Relaxed point defects in Be3N2 (Ia-3)

Each is one defect in a periodic cell, named by the atoms that it adds and removes. Nearby atoms may have rearranged, and its site needn't be the most stable one. Unless it was free, the lattice is the bulk crystal's, which may come from another functional.

Li in place of one Be atom (Be95LiN64, charge +1), loosely relaxed in r2SCAN:
160
Lattice="-8.1139 -8.1139 0 -8.1139 0 -8.1139 0 -8.1139 -8.1139" pbc="T T T"
N -8.112 -8.11 -16.221
Be -9.224 -9.173 -15.414
Be -11.334 -11.068 -15.174
Be -13.245 -13.015 -15.12
N -10.316 -12.189 -14.21
N -10.001 -8.144 -14.23
N -12.183 -10.162 -14.031
N -8.115 -6.102 -13.996
Be -12.803 -15.31 -13.386
Be -13.245 -11.336 -13.262
Be -8.998 -9.314 -13.286
Be -11.131 -8.978 -13.297
Be -11.33 -13.284 -13.206
Be -7.151 -7.326 -13.217
Be -11.095 -11.133 -13.017
Be -9.243 -7.123 -13.03
Be -15.218 -13.177 -12.946
N -8.158 -8.315 -12.325
N -10.157 -14.038 -12.167
N -12.201 -12.194 -12.163
N -14.2 -10.289 -12.172
N -10.178 -10.026 -12.179
N -12.162 -8.117 -12.176
N -4.105 -8.078 -12.166
N -6.469 -6.029 -11.688
Be -6.989 -9.243 -11.356
Be -11.11 -15.153 -11.307
Be -9.231 -11.153 -11.326
Be -11.05 -7.062 -11.346
Be -13.307 -13.139 -11.207
Be -8.89 -5.095 -11.164
Be -8.969 -13.297 -11.111
Be -11.127 -13.018 -11.051
Be -7.06 -11.368 -11.07
Be -15.162 -11.279 -11.067
Be -13.007 -11.016 -11.089
Be -11.325 -9.229 -11.132
Be -9.172 -9.044 -11.144
Li -7.622 -7.368 -11.013
Be -5.258 -7.215 -10.984
N -7.613 -5.823 -10.36
N -12.192 -14.181 -10.291
N -8.113 -10.177 -10.32
N -10.277 -8.12 -10.167
N -9.976 -12.183 -10.137
N -13.963 -12.03 -10.087
N -6.215 -8.222 -10.112
N -2.219 -8.105 -10.141
N -9.945 -4.084 -10.135
N -8.116 -14.202 -9.969
N -4.042 -10.169 -9.976
N -12.14 -10.107 -9.961
Be -6.964 -4.788 -9.255
Be -9.183 -15.374 -9.219
Be -7.063 -13.02 -9.212
Be -11.095 -11.328 -9.212
Be -8.943 -11.076 -9.171
Be -15.376 -9.201 -9.165
Be -7.23 -9.239 -9.197
Be -5.096 -9.001 -9.21
Be -13.221 -8.933 -9.224
Be -11.348 -6.994 -9.197
Be -3.229 -7.008 -9.161
Be -8.943 -2.916 -9.187
Be -9.285 -7.462 -9.083
Be -6.885 -7.023 -9.065
Be -4.852 -5.125 -9.125
Be -5.168 -11.133 -8.96
Be -11.062 -9.19 -8.973
Be -2.951 -9.172 -8.96
Be -9.226 -13.233 -8.949
Be -13.235 -11.065 -8.932
Be -9.347 -4.967 -8.843
N -8.099 -8.075 -8.156
N -10.1 -6.258 -8.164
N -8.115 -4.086 -8.152
N -6.089 -14.031 -8.111
N -12.148 -12.151 -8.093
N -8.115 -12.184 -8.099
N -10.13 -10.306 -8.113
N -6.081 -10.006 -8.094
N -14.185 -9.943 -8.088
N -12.161 -8.099 -8.116
N -4.058 -8.129 -8.112
N -2.03 -6.259 -8.11
N -6.055 -5.898 -8.124
N -12.166 -4.077 -8.113
N -10.142 -2.212 -8.126
Be -7.008 -11.13 -7.266
Be -9.215 -9.188 -7.259
Be -5.159 -7.062 -7.273
Be -13.299 -7.048 -7.299
Be -2.939 -5.116 -7.258
Be -7.003 -3 -7.271
Be -11.084 -5.117 -7.247
Be -12.995 -9.234 -7.06
Be -4.902 -9.236 -7.057
Be -7.249 -5.181 -7.077
Be -7.274 -13.296 -7.025
Be -9.163 -11.329 -7.002
Be -11.311 -11.068 -7.049
Be -7.041 -8.961 -7.027
Be -11.095 -7.299 -7.033
Be -3.007 -7.287 -7.016
Be -8.912 -6.996 -7.047
Be -0.853 -7.016 -7.05
Be -5.1 -4.904 -6.998
Be -9.174 -3.213 -7.011
Be -7.06 -0.842 -6.993
N -8.112 -10.117 -6.272
N -12.151 -6.1 -6.263
N -4.049 -6.089 -6.253
N -8.114 -2.073 -6.296
N -6.264 -12.2 -6.051
N -9.969 -8.107 -6.097
N -5.916 -8.111 -6.095
N -6.252 -4.067 -6.097
N -2.198 -4.056 -6.085
N -14.023 -8.064 -6.034
N -8.108 -6.084 -5.921
N -4.054 -2.021 -5.912
Be -11.097 -8.987 -5.173
Be -7.052 -7.274 -5.164
Be -9.17 -4.902 -5.162
Be -1.08 -4.906 -5.173
Be -5.111 -3.229 -5.167
Be -7.28 -11.025 -5.118
Be -8.951 -9.211 -5.11
Be -4.895 -7.01 -5.122
Be -3.212 -5.174 -5.113
Be -7.268 -2.97 -5.124
Be -5.169 -9.169 -4.908
Be -9.224 -7.055 -4.896
Be -7.005 -5.122 -4.913
Be -2.948 -3.009 -4.891
Be -5.18 -1.084 -4.871
N -8.171 -12.064 -4.108
N -10.164 -9.945 -4.057
N -8.118 -8.104 -4.057
N -6.082 -6.258 -4.062
N -8.118 -4.076 -4.063
N -4.041 -4.072 -4.056
N -6.072 -2.244 -4.069
N -2 -5.928 -4.05
Be -7.009 -9.148 -3.21
Be -5.156 -5.124 -3.221
Be -1.114 -2.964 -3.226
Be -9.182 -8.926 -2.95
Be -5.111 -7.272 -2.961
Be -7.265 -6.994 -3.002
Be -2.98 -4.926 -2.953
Be -4.892 -2.973 -3
Be -3.232 -1.089 -2.99
N -8.121 -10.114 -2.195
N -4.052 -6.093 -2.205
N -6.251 -8.106 -2.027
N -5.912 -4.074 -2.026
Be -4.91 -5.171 -1.064
Be -3.004 -3.211 -1.11
Be -7.021 -7.051 -0.846

Li in place of one Be atom (Be191LiN128, charge -1), relaxed in r2SCAN:
320
Lattice="8.1139 8.1139 -8.1139 8.1139 8.1139 8.1139 8.1139 -8.1139 -8.1139" pbc="T T T"
N 14.354 -0.008 -14.222
N 16.231 2.025 -14.032
Be 15.143 1.022 -13.012
Be 17.364 2.98 -13.02
N 14.179 -1.874 -12.176
N 12.171 0.002 -12.171
N 14.208 2.189 -12.161
N 16.235 4.049 -12.16
N 12.173 4.055 -12.169
Be 19.181 2.988 -11.351
Be 13.289 1.053 -11.322
Be 11.329 -2.948 -11.115
Be 13.024 -1.108 -11.117
Be 15.194 -0.83 -11.092
Be 11.12 0.845 -11.061
Li 16.992 1.187 -11.149
Be 15.389 2.943 -11.068
Be 13.235 3.213 -11.055
Be 17.283 4.892 -11.061
N 12.17 2.03 -10.308
N 10.31 -4.056 -10.142
N 14.036 0.004 -10.143
N 10.31 4.057 -10.142
N 14.354 4.079 -10.134
N 18.422 4.057 -10.142
N 12.172 -2.027 -9.974
N 12.17 6.088 -9.977
N 20.282 6.086 -9.976
N 16.159 2.105 -9.851
Be 11.118 -0.844 -9.22
Be 15.178 0.873 -9.215
Be 13.019 1.111 -9.164
Be 11.327 2.95 -9.168
Be 17.256 3.221 -9.206
Be 13.225 4.908 -9.217
Be 15.379 5.168 -9.16
Be 17.071 7.007 -9.169
Be 11.066 -2.999 -8.96
Be 13.285 -1.049 -8.962
Be 9.218 1.055 -8.958
Be 11.063 5.114 -8.959
Be 19.172 5.108 -8.96
Be 13.278 7.061 -8.958
Be 21.389 7.055 -8.961
Be 15.113 3.009 -8.915
N 10.143 -5.918 -8.117
N 8.114 -4.058 -8.114
N 10.142 -1.86 -8.114
N 8.113 -0.001 -8.113
N 12.167 0 -8.11
N 16.221 -0.001 -8.106
N 14.171 1.859 -8.083
N 10.141 2.195 -8.114
N 18.255 2.205 -8.108
N 12.167 4.059 -8.11
N 16.223 4.092 -8.08
N 20.283 4.058 -8.116
N 14.195 5.927 -8.105
N 10.142 6.251 -8.121
N 18.254 6.257 -8.113
Be 9.225 -3.004 -7.268
Be 15.123 -1.05 -7.275
Be 11.062 1.057 -7.265
Be 13.269 3.001 -7.258
Be 9.216 5.113 -7.274
Be 17.332 5.119 -7.261
Be 15.12 7.065 -7.265
Be 23.232 7.055 -7.278
Be 8.958 -5.168 -7.052
Be 13.019 -2.947 -7.061
Be 11.327 -1.107 -7.059
Be 7.266 1.107 -7.059
Be 15.383 1.106 -7.06
Be 8.957 2.951 -7.059
Be 17.07 2.955 -7.058
Be 13.015 5.167 -7.054
Be 21.126 5.163 -7.062
Be 11.325 7.006 -7.056
Be 19.438 7.006 -7.06
Be 7.268 -7.011 -7.05
Be 11.12 -4.902 -7.01
Be 7.06 -3.217 -7
Be 9.168 -0.848 -7.004
Be 13.225 0.851 -7
Be 11.11 3.215 -7.004
Be 19.223 3.211 -7.013
Be 7.058 4.897 -7.014
Be 15.173 4.913 -6.994
Be 9.168 7.269 -7.003
Be 17.284 7.274 -7.004
Be 13.23 8.962 -7.014
Be 21.34 8.954 -7.011
N 8.114 -2.031 -6.251
N 8.111 6.067 -6.278
N 12.158 2.032 -6.243
N 16.23 6.1 -6.242
N 9.978 -4.05 -6.096
N 6.254 0 -6.084
N 10.307 -0.001 -6.083
N 14.365 0 -6.077
N 9.972 4.057 -6.087
N 14.029 4.058 -6.079
N 18.088 4.061 -6.078
N 10.325 8.104 -6.104
N 14.369 8.12 -6.086
N 18.424 8.118 -6.085
N 12.173 -2.026 -5.919
N 8.113 2.028 -5.919
N 16.226 2.031 -5.914
N 12.174 6.082 -5.918
N 20.279 6.084 -5.921
N 16.229 10.145 -5.918
Be 11.118 -3.212 -5.166
Be 13.227 -0.845 -5.164
Be 9.168 0.848 -5.163
Be 7.058 3.217 -5.165
Be 15.171 3.213 -5.163
Be 11.111 4.908 -5.163
Be 19.228 4.902 -5.166
Be 13.224 7.271 -5.165
Be 21.344 7.265 -5.168
Be 17.284 8.961 -5.162
Be 7.071 -4.92 -5.145
Be 8.96 -2.962 -5.11
Be 7.27 -1.11 -5.112
Be 11.321 1.108 -5.109
Be 13.011 2.953 -5.107
Be 8.958 5.175 -5.113
Be 17.073 5.169 -5.108
Be 7.267 6.977 -5.131
Be 15.381 7.013 -5.109
Be 9.195 8.941 -5.139
Be 11.354 9.238 -5.128
Be 19.444 9.221 -5.111
Be 13.014 11.067 -5.118
Be 21.142 11.057 -5.106
Be 5.169 -3.006 -4.9
Be 11.062 -1.058 -4.902
Be 7.007 1.057 -4.903
Be 15.12 1.057 -4.903
Be 9.219 3.007 -4.901
Be 17.335 3.002 -4.902
Be 5.159 5.111 -4.903
Be 13.276 5.115 -4.9
Be 11.064 7.068 -4.901
Be 19.18 7.06 -4.901
Be 15.117 9.173 -4.901
Be 17.336 11.116 -4.902
N 12.182 -4.044 -4.06
N 10.143 -2.197 -4.058
N 6.087 -1.861 -4.057
N 14.199 -1.86 -4.056
N 4.058 0.001 -4.058
N 8.114 -0.001 -4.057
N 12.169 0.001 -4.056
N 10.14 1.862 -4.054
N 6.084 2.198 -4.059
N 14.197 2.197 -4.054
N 8.112 4.06 -4.06
N 12.171 4.058 -4.054
N 16.228 4.059 -4.054
N 10.148 5.918 -4.061
N 18.258 5.921 -4.054
N 14.203 6.253 -4.057
N 8.096 8.026 -4.149
N 12.18 8.104 -4.063
N 16.227 8.117 -4.054
N 10.237 9.998 -4.149
N 18.257 9.976 -4.055
N 14.196 10.311 -4.059
Be 7.005 -3.007 -3.205
Be 9.222 -1.061 -3.21
Be 5.165 1.056 -3.214
Be 13.277 1.056 -3.212
Be 11.06 3.008 -3.21
Be 19.178 3.002 -3.214
Be 7.005 5.126 -3.21
Be 15.119 5.115 -3.21
Be 9.226 7.111 -3.225
Be 17.334 7.06 -3.209
Be 13.253 9.168 -3.213
Be 19.183 11.115 -3.21
Be 3.214 -2.951 -3.001
Be 11.324 -2.956 -3.002
Be 4.903 -1.107 -3.002
Be 13.013 -1.108 -3.001
Be 15.171 -0.846 -2.952
Be 3.002 0.845 -2.952
Be 8.959 1.107 -3.002
Be 17.074 1.107 -3.001
Be 7.271 2.957 -3.004
Be 15.382 2.951 -2.999
Be 5.113 3.214 -2.951
Be 9.168 4.929 -2.95
Be 11.324 5.172 -3
Be 13.01 7.009 -3.002
Be 11.053 8.964 -2.969
Be 17.074 9.222 -3.001
Be 15.377 11.061 -3.003
Be 13.221 11.325 -2.95
Be 17.284 13.015 -2.951
Be 7.059 -0.849 -2.95
Be 11.114 0.848 -2.948
Be 13.224 3.215 -2.947
Be 17.285 4.904 -2.948
Be 15.167 7.271 -2.948
N 8.114 -2.026 -2.193
N 4.057 2.029 -2.198
N 12.17 2.03 -2.195
N 8.107 6.087 -2.197
N 16.228 6.086 -2.193
N 12.171 10.146 -2.2
N 5.92 0.001 -2.031
N 9.974 0.001 -2.029
N 14.031 0 -2.029
N 6.253 4.056 -2.029
N 10.309 4.062 -2.027
N 14.368 4.057 -2.027
N 10.001 8.086 -2.001
N 14.029 8.113 -2.026
N 18.089 8.115 -2.027
N 14.367 12.17 -2.03
N 8.117 2.031 -1.864
N 16.228 2.029 -1.861
N 12.179 6.078 -1.855
N 16.226 10.14 -1.863
Be 3.002 -0.847 -1.108
Be 11.114 -0.846 -1.107
Be 7.06 0.849 -1.11
Be 15.172 0.845 -1.105
Be 4.904 1.109 -1.059
Be 13.016 1.109 -1.055
Be 3.212 2.951 -1.056
Be 11.325 2.955 -1.055
Be 9.17 3.218 -1.11
Be 17.285 3.211 -1.104
Be 5.117 4.905 -1.108
Be 13.226 4.902 -1.106
Be 7.275 5.175 -1.058
Be 15.384 5.163 -1.052
Be 8.976 7.028 -1.076
Be 17.074 7.007 -1.054
Be 11.117 7.269 -1.107
Be 15.165 8.958 -1.108
Be 13.005 9.222 -1.06
Be 11.31 11.059 -1.067
Be 17.282 11.323 -1.11
Be 13.223 13.013 -1.109
Be 15.38 13.275 -1.059
Be 17.072 15.12 -1.055
Be 9.211 9.186 -0.89
Be 1.107 1.054 -0.843
Be 9.222 1.059 -0.846
Be 7.009 3.006 -0.848
Be 15.121 3.002 -0.843
Be 11.063 5.117 -0.841
Be 13.277 7.057 -0.844
Be 15.119 11.113 -0.847
N 4.061 0.001 -0.008
N 8.115 0.003 0
N 12.167 0.001 -0.005
N 6.093 1.861 -0.008
N 14.199 1.862 -0.003
N 10.143 2.197 0
N 4.059 4.061 -0.005
N 8.115 4.057 0
N 12.173 4.055 0.004
N 6.085 5.92 -0.001
N 14.201 5.915 0.004
N 10.146 6.244 0.015
N 12.178 8.111 0.009
N 14.199 9.975 -0.001
N 16.227 12.164 -0.008
N 14.196 14.028 -0.006
Be 2.953 1.053 0.842
Be 11.065 1.058 0.847
Be 5.168 2.999 0.84
Be 13.282 3 0.85
Be 9.224 5.115 0.846
Be 15.12 7.055 0.847
Be 11.054 9.169 0.835
Be 13.273 11.115 0.843
Be 7.271 1.11 1.055
Be 8.96 2.954 1.055
Be 11.119 3.211 1.11
Be 7.059 4.907 1.105
Be 13.019 5.161 1.06
Be 11.324 7.004 1.055
Be 9.168 7.272 1.096
Be 13.223 8.957 1.105
N 4.077 2.033 1.836
N 12.174 2.027 1.863
N 8.113 6.083 1.863
N 12.171 10.143 1.86
N 5.921 4.061 2.024
N 9.977 4.055 2.032
N 14.037 4.051 2.034
N 10.309 8.114 2.031
N 14.03 12.17 2.025
N 12.173 6.083 2.2
Be 7.056 3.214 2.949
Be 13.228 7.266 2.949
Be 9.168 8.959 2.947
Be 11.119 4.9 2.951
Be 8.96 5.165 3
Be 7.267 7.007 2.999
Be 11.325 9.22 2.995
Be 13.014 11.064 2.997
Be 5.166 5.113 3.213
Be 11.063 7.059 3.21
N 8.114 4.057 4.057
N 10.144 5.918 4.057
N 8.114 8.114 4.058
N 10.143 9.975 4.058
N 12.167 12.168 4.056
Be 7.005 5.112 4.902
Be 9.221 7.058 4.903
N 8.114 6.084 5.917
N 9.976 8.113 6.084
N 8.114 8.113 8.109
